Relaxed surfaces of ScLuCl2Br4 (C2/m)

Miller indices refer to the conventional cell with roughly a = 13.8 Å, b = 3.9 Å, c = 9.7 Å, beta = 113.5°. A slab's termination, or an adsorbate's site, needn't be the most stable one. Unless it was free, the lattice is the bulk crystal's, which may come from another functional.

A (100) slab (8 Br, 4 Cl, 2 Lu and 2 Sc atoms), relaxed in r2SCAN+rVV10:
16
Lattice="3.8673 0 0 0 9.6691 0 0 0 25.2819" pbc="T T F"
Br 0 2.488 7.584
Br 0 6.284 7.737
Cl 1.934 9.167 8.69
Lu 1.934 1.974 9.437
Sc 1.934 6.8 9.486
Cl 1.934 4.428 10.258
Br 0 7.308 11.238
Br 0 1.46 11.287
Br 1.934 3.499 14.044
Br 1.934 9.347 13.995
Cl 0 6.378 15.024
Sc 0 4.006 15.796
Lu 0 8.832 15.845
Cl 0 1.64 16.592
Br 1.934 4.523 17.545
Br 1.934 8.318 17.698
